Relaxed crystal structures

Pb3V2O8 (R-3m), no spin, relaxed in r2SCAN+U:
{"group": "R-3m", "cell": {"a": 5.702, "c": 20.125}, "sites": [["Pb", "3a", 0, 0, 0], ["Pb", "6c", 0, 0, 0.2013], ["V", "6c", 0, 0, 0.4047], ["O", "6c", 0, 0, 0.3207], ["O", "18h", 0.1643, 0.8357, 0.5669]]}
